Relaxed structures from a DFT study of interstitial H near the interface of Si3N4 on the polar faces of Al0.25Ga0.75N

They can include metastable forms and reference structures, such as a clean host or a free molecule. Learned potentials proposed many of the starting structures, and made any amorphous part.

A periodic cell (Al20Ga55H22N146Si50, charge +1), relaxed in r2SCAN:
293
Lattice="11.4786 0 0 -0.4415 11.4701 0 -0.3003 -0.2072 23.7841" pbc="T T T"
H 7.265 10.322 0.014
N 10.2 1.2 0.468
N 0.047 6.63 0.533
N 9.179 4.407 0.675
N 6.994 1.984 0.777
N 3.836 2.715 0.83
N 0.753 3.521 0.834
N 6.093 5.028 0.762
N 2.13 8.899 0.831
N 10.566 9.681 0.806
N 4.308 11.078 0.774
N 1.639 0.418 0.938
N 3.106 5.805 0.945
N 8.307 7.371 0.911
N 5.247 8.042 0.903
N 7.47 10.424 0.997
Ga 8.746 2.499 1.231
Al 0.407 1.679 1.345
Ga 10.144 7.858 1.315
Al 9.253 10.969 1.296
Ga 6.54 0.282 1.412
Ga 3.362 0.895 1.427
Ga 5.691 3.191 1.389
Ga 2.581 4.097 1.447
Ga 10.955 4.873 1.391
Ga 7.839 5.571 1.434
Al 4.769 6.27 1.441
Ga 1.794 7.05 1.362
Al 0.842 10.188 1.397
Ga 6.99 8.633 1.531
Ga 3.905 9.33 1.486
N 8.793 2.519 3.244
N 9.233 10.942 3.217
N 0.361 1.758 3.263
N 10.967 4.848 3.305
N 10.108 7.845 3.279
N 0.863 10.079 3.311
N 6.531 0.213 3.361
N 3.493 0.96 3.375
N 5.664 3.326 3.351
N 2.578 4.059 3.398
N 7.828 5.549 3.36
N 4.829 6.333 3.368
N 1.738 7.114 3.363
N 6.953 8.617 3.444
N 3.9 9.324 3.415
Ga 1.686 0.448 3.902
Ga 10.101 1.246 3.926
Ga 7.001 2.02 3.916
Ga 9.205 4.29 3.939
Al 3.045 5.832 3.908
Ga 10.55 9.652 3.91
Ga 7.462 10.443 3.945
Ga 3.905 2.758 3.975
Ga 0.807 3.521 3.953
Al 6.091 5.06 3.963
Ga -0.03 6.612 3.977
Ga 8.339 7.343 3.956
Al 5.22 8.083 4.002
Al 2.137 8.859 3.978
Ga 4.348 11.151 4.013
N 3.002 5.849 5.844
N 1.697 0.465 5.882
N 10.101 1.236 5.883
N 6.99 1.967 5.895
N 3.898 2.757 5.923
N 0.778 3.55 5.914
N 9.253 4.307 5.896
N 6.109 5.05 5.856
N -0.027 6.562 5.934
N 8.345 7.361 5.897
N 5.196 8.139 5.891
N 2.162 8.856 5.883
N 10.539 9.656 5.867
N 7.43 10.471 5.901
N 4.373 11.142 5.968
Al 6.551 0.222 6.51
Ga 3.455 0.97 6.546
Ga 0.389 1.742 6.541
Ga 8.765 2.505 6.497
Ga 5.671 3.264 6.52
Ga 2.571 4.054 6.507
Al 10.984 4.806 6.509
Ga 7.877 5.564 6.486
Ga 4.776 6.324 6.495
Al 1.722 7.1 6.475
Ga 10.119 7.879 6.514
Ga 7 8.658 6.459
Al 3.885 9.385 6.484
Ga 0.832 10.151 6.529
Ga 9.219 10.925 6.521
N 6.54 0.224 8.422
N 8.76 2.509 8.446
N 10.99 4.793 8.412
N 7.82 5.564 8.433
N 1.728 7.099 8.373
N 6.972 8.65 8.406
N 3.908 9.358 8.378
N 3.426 1.008 8.518
N 0.424 1.705 8.518
N 5.63 3.295 8.49
N 2.615 4.013 8.479
N 4.831 6.345 8.48
N 10.11 7.916 8.463
N 0.849 10.193 8.51
N 9.225 10.925 8.478
Al 5.233 8.152 8.89
Ga 9.196 4.318 9.016
Al 6.099 5.043 9.033
Ga -0.041 6.605 9.01
Ga 8.32 7.372 8.994
Ga 4.314 11.149 9.047
Ga 10.094 1.244 9.092
Ga 6.984 2.006 9.072
Al 3.897 2.759 9.091
Ga 0.84 3.518 9.113
Ga 3.021 5.821 9.062
Ga 2.152 8.862 9.09
Ga 7.445 10.43 9.056
Al 1.721 0.454 9.152
Ga 10.564 9.698 9.174
H 5.656 7.249 10.832
N 5.31 8.211 10.817
N 9.175 4.322 10.945
N -0.027 6.637 10.936
N 8.336 7.394 10.912
N 10.075 1.308 11.04
N 3.9 2.753 11.002
N 6.102 5.009 10.952
N 2.903 5.802 11.029
N 7.47 10.465 11.028
N 4.281 11.022 10.994
N 1.693 0.443 11.079
N 7.044 1.98 11.051
N 0.795 3.481 11.125
N 2.193 8.787 11.064
N 10.568 9.754 11.203
Ga 10.952 4.865 11.52
Ga 6.473 0.171 11.588
Al 0.351 1.69 11.643
Al 8.79 2.582 11.572
Ga 5.672 3.179 11.637
Ga 7.863 5.632 11.59
Ga 10.106 7.9 11.595
Ga 7.097 8.696 11.592
Al 3.92 9.257 11.607
Ga 3.477 0.939 11.705
Ga 4.614 5.925 11.721
Al 1.642 7.071 11.673
Ga 2.548 3.978 11.802
Ga 9.166 11.051 11.76
Ga 0.952 10.11 11.863
H 0.235 1.483 13.221
H 3.706 1.092 13.276
N 6.11 -0.007 13.419
N 8.94 2.935 13.38
N 10.789 5.191 13.446
N 6.981 8.261 13.434
N 8.07 5.76 13.499
N 5.008 6.065 13.519
N 1.393 7.139 13.54
N 9.993 7.806 13.486
N 4.071 8.659 13.524
N 5.587 3.112 13.736
N 2.965 4.249 13.659
N 9.04 -0.016 13.797
N 1.589 9.821 13.803
H 6.563 3.362 13.943
H -0.021 4.522 13.866
Si 9.147 4.553 13.936
H 4.281 9.594 13.92
Si 8.403 7.401 14.011
Si 5.498 7.604 14.046
Si -0.215 6.829 14.116
H 0.448 2.638 14.293
Si 4.564 4.588 14.271
Si 2.383 8.328 14.313
H 9.342 10.964 14.354
Si 5.626 1.317 14.465
Si 6.976 11.17 14.486
Si 8.853 1.711 14.563
N 0.551 3.384 14.992
N 7.277 1.368 15.147
Si 2.169 3.886 15.129
Si 0.906 10.594 15.101
N 1.535 0.797 15.367
N 10.68 10.637 15.521
N 9.203 4.307 15.601
N 3.379 2.732 15.711
N 5.696 7.644 15.748
N 8.469 7.846 15.71
N 4.668 0.453 15.768
N 10.107 1.826 15.761
N 6.597 10.162 15.784
N -0.38 6.78 15.863
Si 10.619 3.448 16.028
N 4.729 4.814 15.978
N 2.818 8.036 15.991
Si -0.091 0.795 16.134
Si 3.029 1.168 16.141
H 9.038 5.096 16.214
N 1.958 5.245 16.242
Si 7.043 8.577 16.302
Si 4.375 7.915 16.745
N 1.292 10.008 16.738
Si 9.81 7.573 16.75
Si 5.278 10.851 16.783
H 6.434 2.063 16.942
Si 4.538 3.325 16.869
Si 0.504 5.741 17.005
Si 3.443 5.38 17.068
Si -0.36 10.185 17.145
N 4.25 9.562 17.379
N 11.082 4.199 17.465
Si 2.514 9.155 17.453
N 5.698 2.348 17.594
H 6.817 6.032 17.69
N 2.597 1.341 17.787
N 10.303 8.905 17.787
N -0.139 0.302 17.854
N 9.403 6.42 17.937
N 6.858 0.107 18.032
N 4.056 6.694 17.951
N 7.087 8.754 18.009
N 3.482 3.991 18.064
H 2.048 0.599 18.194
N 0.611 6.738 18.436
H 8.746 2.128 18.513
Si 7.932 5.978 18.649
Si 7.378 10.347 18.738
Si 2.665 2.716 18.802
Si 10.067 3.874 18.908
Si 5.922 1.26 19.021
N 9.652 2.193 18.97
N 8.36 4.414 19.194
Si 10.572 6.501 19.223
N 2.112 8.841 19.185
Si 10.368 0.672 19.274
N 8.984 10.66 19.356
Si 10.115 9.285 19.494
Si 6.505 8.112 19.577
Si 4.278 6.268 19.68
N 4.981 -0.075 19.812
N 1.292 3.014 19.824
Si 1.609 7.259 19.793
N 10.935 4.968 19.929
N 3.812 2.292 19.982
N 5.428 4.892 20.012
N 2.568 5.85 20.126
N 7.503 6.849 20.101
N 4.896 7.913 20.126
N 6.404 2.465 20.236
N 9.904 7.76 20.166
N 6.644 9.742 20.174
Si 7.115 4.034 20.295
N 2.143 0.31 20.363
N -0.024 9.879 20.447
Si 1.721 10.055 20.434
Si 1.128 4.644 20.47
Si 4.897 3.361 20.611
Si 3.776 0.731 20.654
Si 4.785 9.726 20.661
Si 1.127 1.584 20.913
N 10.989 0.924 20.996
H -0.386 10.69 20.966
Si 8.701 7.364 21.322
N 0.71 7.362 21.409
H 0.168 8.226 21.368
N 3.141 9.87 21.529
Si 7.266 10.085 21.773
N 8.369 0.276 22.009
N 7.351 4.317 22.032
N 0.78 4.823 22.182
N 9.553 6.023 22.212
N 8.214 8.738 22.174
H 7.562 0.823 22.332
N 4.075 0.936 22.331
N 4.51 3.644 22.266
N 5.534 10.139 22.263
Si 9.807 1.251 22.369
N 1.669 2.289 22.395
N 10.111 3.031 22.371
H 5.474 6.139 22.386
Si -0.157 6.237 22.497
Si 8.962 4.4 22.683
Si 5.767 4.749 22.791
Si 4.053 10.822 22.81
Si 3.425 2.409 22.894
Si 0.372 3.345 22.894
H 1.908 8.671 23.593
H 10.214 9.45 23.566
H 7.948 7.325 23.684
H 4.976 7.894 23.666

A periodic cell (Al20Ga55H22N146Si50, net moment 1 μB), relaxed in r2SCAN:
293
Lattice="11.4786 0 0 -0.4415 11.4701 0 -0.3003 -0.2072 23.7841" pbc="T T T"
H 7.292 10.307 0.013
N 10.201 1.195 0.467
N 0.045 6.626 0.536
N 9.178 4.403 0.675
N 6.996 1.975 0.772
N 3.836 2.711 0.829
N 0.753 3.517 0.835
N 6.096 5.021 0.762
N 2.134 8.891 0.825
N 10.57 9.675 0.808
N 4.308 11.077 0.772
N 1.643 0.411 0.932
N 3.11 5.799 0.934
N 8.311 7.365 0.912
N 5.253 8.036 0.896
N 7.477 10.417 0.999
Ga 8.747 2.492 1.235
Al 0.411 1.672 1.343
Ga 10.148 7.852 1.324
Al 9.259 10.962 1.304
Ga 6.544 0.272 1.412
Ga 3.365 0.89 1.429
Ga 5.695 3.183 1.389
Ga 2.585 4.093 1.448
Ga 10.954 4.866 1.395
Ga 7.841 5.566 1.439
Al 4.772 6.264 1.44
Ga 1.8 7.042 1.36
Al 0.849 10.181 1.398
Ga 6.995 8.626 1.533
Ga 3.912 9.324 1.48
N 8.802 2.506 3.242
N 9.241 10.928 3.222
N 0.368 1.745 3.257
N 5.676 3.315 3.347
N 10.975 4.835 3.305
N 10.117 7.833 3.282
N 0.875 10.067 3.308
N 6.541 0.199 3.359
N 3.504 0.948 3.372
N 2.588 4.047 3.393
N 7.838 5.539 3.36
N 4.84 6.321 3.361
N 1.75 7.102 3.357
N 6.962 8.605 3.44
N 3.913 9.311 3.404
Ga 1.697 0.438 3.903
Ga 10.109 1.233 3.932
Ga 7.011 2.007 3.921
Ga 9.211 4.276 3.944
Al 3.058 5.818 3.91
Ga 10.562 9.64 3.918
Ga 3.917 2.746 3.978
Ga 0.818 3.505 3.953
Al 6.103 5.05 3.967
Ga -0.017 6.598 3.978
Ga 8.346 7.334 3.966
Al 5.231 8.07 4.002
Al 2.154 8.846 3.976
Ga 7.469 10.426 3.958
Ga 4.357 11.136 4.018
N 3.024 5.827 5.834
N 1.714 0.454 5.872
N 10.112 1.215 5.884
N 7.006 1.952 5.891
N 3.918 2.743 5.919
N 0.796 3.523 5.906
N 9.265 4.287 5.894
N 6.132 5.037 5.854
N -0.006 6.537 5.929
N 8.356 7.35 5.9
N 5.213 8.119 5.881
N 2.191 8.838 5.873
N 10.558 9.637 5.87
N 7.438 10.446 5.909
N 4.385 11.121 5.967
Al 6.562 0.208 6.514
Ga 3.473 0.956 6.549
Ga 8.779 2.485 6.511
Ga 5.691 3.254 6.527
Ga 2.588 4.038 6.51
Al 11.001 4.775 6.5
Ga 7.897 5.554 6.501
Ga 4.796 6.31 6.507
Al 1.752 7.082 6.465
Ga 10.136 7.854 6.512
Ga 6.998 8.633 6.496
Al 3.916 9.357 6.508
Ga 0.865 10.135 6.519
Ga 9.228 10.902 6.533
Ga 0.399 1.718 6.55
N 6.547 0.221 8.412
N 11.015 4.746 8.392
N 7.864 5.56 8.444
N 1.769 7.078 8.353
N 6.973 8.614 8.439
N 3.953 9.323 8.398
N 3.447 1 8.511
N 0.43 1.669 8.523
N 8.779 2.484 8.455
N 5.657 3.289 8.486
N 2.629 3.991 8.473
N 4.855 6.307 8.466
N 10.152 7.868 8.455
N 0.904 10.181 8.475
N 9.235 10.882 8.482
Ga 0.009 6.552 8.947
Ga 9.223 4.295 9.027
Al 6.141 5.036 9.049
Ga 8.359 7.375 9.035
Al 5.246 8.083 9.016
Ga 10.099 1.199 9.121
Ga 6.997 1.993 9.088
Al 3.925 2.752 9.092
Ga 0.864 3.479 9.12
Ga 3.054 5.796 9.078
Ga 2.186 8.841 9.092
Ga 10.624 9.655 9.129
Ga 7.433 10.409 9.064
Ga 4.328 11.13 9.055
Al 1.748 0.437 9.153
N 6.173 5.022 10.943
N 0.147 6.449 10.873
N 5.204 8.078 10.904
N 3.934 2.769 10.992
N 9.211 4.311 10.956
N 3.006 5.808 11.027
N 8.354 7.451 10.952
N 7.351 10.445 11.004
N 4.252 11.052 11.001
N 1.73 0.45 11.08
N 10.056 1.277 11.07
N 7.041 1.994 11.061
N 0.848 3.427 11.125
N 2.229 8.769 11.062
N 10.772 9.77 11.054
H 10.861 7.045 11.167
Ga 10.997 4.753 11.541
Ga 6.436 0.197 11.594
Al 8.783 2.574 11.592
Ga 5.692 3.255 11.629
Ga 7.906 5.661 11.586
Ga 4.811 6.264 11.552
Ga 6.925 8.634 11.57
Al 3.945 9.267 11.597
Ga 3.493 0.984 11.7
Al 0.36 1.647 11.653
Al 1.748 7.045 11.682
Ga 2.622 4.031 11.774
Ga 1.029 10.107 11.839
Ga 9.051 11.037 11.831
Ga 9.655 8.575 11.924
H 0.239 1.48 13.233
H 3.747 1.162 13.291
N 6.066 0.038 13.43
N 8.919 2.95 13.402
N 10.788 5.196 13.442
N 8.053 5.76 13.511
N 4.981 6.116 13.456
N 1.387 7.16 13.534
N 6.953 8.265 13.46
N 9.961 7.795 13.563
N 4.046 8.703 13.556
N 5.552 3.167 13.713
N 2.931 4.273 13.653
N 1.564 9.839 13.811
N 8.953 0.078 13.888
H -0.032 4.532 13.891
Si 9.137 4.565 13.94
H 6.521 3.408 13.953
H 4.251 9.638 13.95
Si -0.214 6.831 14.108
Si 8.346 7.383 14.054
Si 5.46 7.62 14.053
Si 4.534 4.661 14.208
H 0.421 2.644 14.297
Si 2.371 8.355 14.316
Si 5.534 1.366 14.444
H 9.264 11.026 14.384
Si 6.904 11.236 14.527
Si 8.779 1.759 14.617
N 0.53 3.388 15.001
Si 2.155 3.894 15.116
Si 0.868 10.611 15.1
N 7.181 1.437 15.182
N 1.492 0.812 15.381
N 10.642 10.65 15.529
N 9.197 4.331 15.608
N 3.353 2.731 15.704
N 8.425 7.842 15.743
N 4.612 0.453 15.777
N 10.061 1.851 15.803
N 5.66 7.657 15.763
N 6.545 10.185 15.796
N 4.688 4.833 15.943
N -0.398 6.785 15.865
Si 10.605 3.462 16.039
N 2.784 8.047 16.005
Si -0.136 0.809 16.14
Si 2.99 1.174 16.151
H 9.028 5.12 16.218
N 1.933 5.252 16.239
Si 7.002 8.598 16.305
N 1.26 10.022 16.741
Si 4.518 3.342 16.84
Si 9.79 7.58 16.753
Si 4.343 7.929 16.756
Si 5.229 10.866 16.788
H 6.39 2.058 16.918
Si 0.487 5.751 17.007
Si 3.424 5.393 17.051
Si -0.39 10.197 17.147
N 4.215 9.573 17.397
N 11.067 4.211 17.477
Si 2.481 9.167 17.453
N 5.671 2.362 17.585
H 6.8 6.043 17.695
N 2.56 1.356 17.796
N 10.281 8.914 17.793
N -0.167 0.311 17.864
N 9.389 6.429 17.946
N 6.833 0.121 18.035
N 4.03 6.699 17.954
N 7.059 8.772 18.015
N 3.471 4.004 18.052
H 1.984 0.629 18.193
N 0.595 6.746 18.442
H 8.748 2.138 18.485
Si 7.916 5.99 18.651
Si 7.352 10.362 18.74
Si 2.65 2.735 18.797
Si 10.053 3.884 18.916
Si 5.901 1.278 19.011
N 9.63 2.204 18.989
N 8.344 4.426 19.197
Si 10.557 6.51 19.228
N 2.086 8.85 19.19
Si 10.346 0.681 19.282
N 8.961 10.669 19.365
Si 10.095 9.295 19.498
Si 6.487 8.124 19.577
Si 4.26 6.276 19.676
N 4.963 -0.062 19.811
N 1.278 3.027 19.827
Si 1.593 7.267 19.796
N 10.918 4.979 19.939
N 3.791 2.307 19.984
N 5.413 4.904 20.015
N 2.551 5.858 20.133
N 7.487 6.862 20.104
N 4.879 7.921 20.127
N 6.385 2.476 20.231
N 9.89 7.769 20.173
N 6.624 9.754 20.178
Si 7.101 4.041 20.294
N 2.127 0.318 20.367
Si 1.702 10.063 20.438
Si 1.114 4.654 20.473
N -0.044 9.888 20.456
Si 4.881 3.372 20.609
Si 3.759 0.744 20.65
Si 4.768 9.737 20.659
Si 1.114 1.595 20.911
N 10.975 0.932 20.999
H -0.404 10.702 20.971
Si 8.685 7.373 21.324
N 0.696 7.369 21.416
H 0.153 8.232 21.375
N 3.124 9.875 21.532
Si 7.249 10.095 21.773
N 8.356 0.283 22.016
N 7.344 4.318 22.032
N 0.768 4.829 22.186
N 9.54 6.03 22.218
N 8.198 8.748 22.176
N 4.063 0.941 22.328
N 4.502 3.648 22.267
N 5.519 10.145 22.262
H 7.554 0.827 22.358
Si 9.799 1.254 22.373
N 1.661 2.295 22.395
N 10.104 3.034 22.375
H 5.47 6.139 22.391
Si -0.168 6.241 22.501
Si 8.954 4.403 22.685
Si 5.762 4.748 22.794
Si 4.041 10.827 22.808
Si 3.418 2.412 22.894
Si 0.365 3.349 22.896
H 1.91 8.664 23.587
H 10.215 9.444 23.568
H 7.954 7.314 23.686
H 4.985 7.888 23.66

A periodic cell (Al20Ga55H22N146Si50, charge -1), relaxed in r2SCAN:
293
Lattice="11.4786 0 0 -0.4415 11.4701 0 -0.3003 -0.2072 23.7841" pbc="T T T"
H 7.298 10.308 0.007
N 10.202 1.194 0.463
N 0.045 6.624 0.533
N 9.176 4.401 0.671
N 6.997 1.973 0.767
N 3.836 2.71 0.827
N 0.752 3.516 0.832
N 6.096 5.018 0.76
N 2.136 8.889 0.817
N 10.571 9.673 0.803
N 4.308 11.076 0.768
N 1.644 0.409 0.923
N 3.113 5.795 0.921
N 8.311 7.362 0.908
N 5.254 8.033 0.89
N 7.479 10.417 0.994
Ga 8.747 2.489 1.24
Al 0.412 1.669 1.342
Ga 10.148 7.851 1.323
Al 9.261 10.96 1.305
Ga 6.546 0.27 1.414
Ga 3.365 0.888 1.428
Ga 5.696 3.179 1.391
Ga 2.586 4.092 1.448
Ga 10.953 4.863 1.394
Ga 7.841 5.564 1.438
Al 4.772 6.261 1.439
Ga 1.803 7.038 1.355
Al 0.851 10.179 1.395
Ga 6.996 8.626 1.528
Ga 3.913 9.322 1.476
N 8.805 2.5 3.242
N 9.245 10.924 3.217
N 0.368 1.739 3.253
N 5.678 3.31 3.346
N 10.976 4.827 3.3
N 1.756 7.096 3.346
N 10.12 7.827 3.276
N 0.88 10.063 3.301
N 6.545 0.196 3.358
N 3.507 0.945 3.367
N 2.59 4.043 3.39
N 7.84 5.532 3.354
N 4.842 6.316 3.356
N 6.964 8.603 3.431
N 3.918 9.308 3.396
Ga 1.7 0.435 3.906
Ga 10.112 1.224 3.941
Ga 7.013 2.002 3.93
Al 3.062 5.813 3.915
Ga 10.566 9.635 3.92
Ga 3.919 2.742 3.982
Ga 0.82 3.498 3.957
Ga 9.213 4.271 3.95
Al 6.106 5.045 3.971
Ga -0.011 6.59 3.973
Ga 8.345 7.328 3.961
Al 5.236 8.066 4.002
Al 2.16 8.84 3.972
Ga 7.474 10.422 3.965
Ga 4.36 11.131 4.02
N 3.03 5.819 5.832
N 1.718 0.452 5.864
N 10.114 1.2 5.89
N 7.01 1.948 5.892
N 3.922 2.738 5.919
N 0.799 3.511 5.905
N 9.269 4.278 5.895
N 6.137 5.031 5.853
N 0.006 6.522 5.912
N 8.353 7.341 5.883
N 5.221 8.114 5.876
N 2.203 8.827 5.86
N 10.566 9.627 5.862
N 7.447 10.442 5.911
N 4.39 11.116 5.963
Al 6.568 0.202 6.521
Ga 8.785 2.475 6.526
Ga 5.694 3.251 6.536
Ga 2.589 4.031 6.519
Al 11.007 4.767 6.507
Ga 7.903 5.551 6.512
Ga 4.802 6.307 6.514
Al 1.757 7.076 6.469
Ga 10.138 7.832 6.495
Ga 7.007 8.627 6.506
Al 3.925 9.35 6.513
Ga 0.879 10.126 6.512
Ga 3.475 0.95 6.556
Ga 0.399 1.707 6.563
Ga 9.241 10.883 6.561
N 1.778 7.071 8.349
N 6.55 0.221 8.411
N 11.021 4.732 8.39
N 7.871 5.555 8.448
N 10.151 7.823 8.403
N 6.985 8.613 8.438
N 3.972 9.319 8.394
N 0.94 10.178 8.441
N 3.448 0.997 8.513
N 0.425 1.655 8.531
N 8.785 2.469 8.466
N 5.657 3.288 8.491
N 2.628 3.983 8.475
N 4.862 6.305 8.466
N 9.258 10.844 8.512
Ga 9.23 4.289 9.036
Ga 0.015 6.547 8.966
Al 5.264 8.082 9.025
Ga 6.998 1.99 9.096
Al 3.924 2.747 9.097
Ga 0.859 3.467 9.133
Al 6.151 5.037 9.057
Ga 3.058 5.791 9.083
Ga 8.381 7.381 9.064
Ga 2.201 8.831 9.111
Ga 10.678 9.577 9.132
Ga 7.435 10.407 9.09
Ga 4.331 11.123 9.059
Al 1.744 0.419 9.15
Ga 10.096 1.166 9.154
N 6.189 5.031 10.947
N 0.178 6.4 10.873
N 5.249 8.07 10.907
N -0.321 9.19 10.88
N 3.926 2.761 10.997
N 9.207 4.31 10.963
N 3.031 5.787 11.027
N 8.393 7.496 10.967
N 7.261 10.477 11.009
N 4.228 11.065 11.006
N 1.704 0.417 11.084
N 10.028 1.251 11.099
N 7.028 2.01 11.067
N 0.838 3.402 11.135
H 11.001 7.137 11.133
N 2.368 8.726 11.058
Ga 10.994 4.756 11.546
Ga 4.827 6.271 11.549
Ga 6.39 0.229 11.599
Al 8.773 2.579 11.602
Ga 5.686 3.275 11.625
Ga 7.934 5.711 11.578
Ga 6.968 8.641 11.566
Al 4.016 9.266 11.609
Ga 3.464 0.979 11.698
Al 0.335 1.617 11.666
Al 1.766 7.041 11.659
Ga 2.611 4.025 11.771
Ga 1.088 10.024 11.781
Ga 9.737 8.832 11.981
Ga 8.919 11.04 11.957
H 3.752 1.192 13.305
H 0.23 1.494 13.251
N 6.028 0.068 13.442
N 8.884 2.97 13.415
N 10.782 5.2 13.449
N 8.057 5.791 13.512
N 4.98 6.13 13.46
N 1.398 7.159 13.524
N 6.962 8.292 13.468
N 9.978 7.823 13.55
N 4.067 8.714 13.571
N 5.53 3.191 13.705
N 2.922 4.279 13.655
N 1.577 9.838 13.809
N 8.887 0.13 13.939
H 6.501 3.418 13.95
H -0.039 4.542 13.898
Si 9.126 4.588 13.939
Si 8.374 7.421 14.029
H 4.263 9.647 13.97
Si -0.217 6.851 14.084
Si 5.477 7.632 14.052
Si 4.524 4.678 14.202
H 0.408 2.651 14.294
Si 2.379 8.356 14.304
Si 5.467 1.393 14.439
H 9.207 11.066 14.4
Si 8.725 1.8 14.648
Si 6.849 11.279 14.555
N 0.523 3.383 15.011
Si 2.147 3.896 15.114
Si 0.859 10.611 15.083
N 7.117 1.478 15.209
N 1.476 0.813 15.38
N 10.63 10.654 15.523
N 9.185 4.343 15.611
N 3.346 2.728 15.706
N 8.429 7.868 15.736
N 4.579 0.448 15.793
N 10.035 1.864 15.816
N 5.664 7.66 15.77
N 6.516 10.198 15.803
N 4.677 4.835 15.943
N -0.397 6.793 15.858
Si 10.593 3.471 16.038
N 2.784 8.047 16.005
Si -0.156 0.815 16.126
Si 2.968 1.173 16.158
H 9.025 5.135 16.219
N 1.926 5.252 16.241
Si 7.001 8.611 16.296
Si 9.79 7.59 16.739
N 1.253 10.027 16.735
Si 4.508 3.345 16.839
Si 4.342 7.932 16.755
Si 5.204 10.869 16.796
H 6.364 2.053 16.906
Si 3.417 5.397 17.048
Si 0.479 5.76 16.997
Si -0.395 10.205 17.138
Si 2.471 9.165 17.442
N 4.205 9.571 17.411
N 11.058 4.219 17.477
N 5.658 2.364 17.588
H 6.793 6.053 17.69
N 2.534 1.366 17.801
N 10.282 8.921 17.792
N -0.179 0.317 17.857
N 9.384 6.441 17.939
N 6.827 0.127 18.039
N 4.026 6.701 17.955
N 7.058 8.779 18.011
N 3.462 4.009 18.054
H 1.938 0.65 18.189
N 0.591 6.749 18.441
H 8.748 2.143 18.477
Si 7.913 5.999 18.643
Si 7.347 10.367 18.736
Si 2.638 2.743 18.797
Si 10.046 3.891 18.911
Si 5.899 1.285 19.007
N 9.622 2.211 18.994
N 8.337 4.434 19.191
Si 10.551 6.517 19.22
N 2.078 8.852 19.188
Si 10.339 0.686 19.277
N 8.955 10.673 19.366
Si 10.093 9.3 19.492
Si 6.483 8.13 19.57
Si 4.253 6.282 19.672
N 4.957 -0.054 19.81
N 1.266 3.033 19.827
Si 1.586 7.271 19.792
N 10.908 4.986 19.938
N 3.776 2.316 19.989
N 5.407 4.909 20.015
N 2.545 5.863 20.134
N 7.483 6.868 20.099
N 4.875 7.925 20.125
N 6.377 2.484 20.229
N 9.887 7.775 20.169
N 6.618 9.758 20.175
Si 7.093 4.049 20.288
N 2.121 0.321 20.369
Si 1.697 10.066 20.434
Si 1.104 4.66 20.47
N -0.049 9.891 20.456
Si 3.752 0.75 20.648
Si 4.874 3.378 20.607
Si 4.763 9.742 20.653
Si 1.108 1.599 20.91
N 10.97 0.935 20.998
H -0.409 10.705 20.971
Si 8.681 7.378 21.319
N 0.69 7.372 21.417
H 0.147 8.235 21.375
N 3.12 9.878 21.528
Si 7.244 10.098 21.768
N 8.352 0.287 22.015
N 7.341 4.321 22.028
N 0.762 4.831 22.183
N 9.534 6.034 22.216
N 8.192 8.751 22.172
N 4.06 0.943 22.326
N 4.499 3.651 22.266
N 5.515 10.149 22.258
H 7.553 0.828 22.368
Si 9.796 1.255 22.371
N 1.659 2.298 22.393
N 10.102 3.036 22.373
H 5.469 6.139 22.392
Si -0.174 6.244 22.5
Si 8.951 4.404 22.682
Si 5.761 4.748 22.793
Si 4.038 10.829 22.805
Si 3.416 2.414 22.893
Si 0.363 3.351 22.895
H 1.912 8.662 23.58
H 10.217 9.443 23.563
H 7.954 7.308 23.681
H 4.985 7.882 23.653
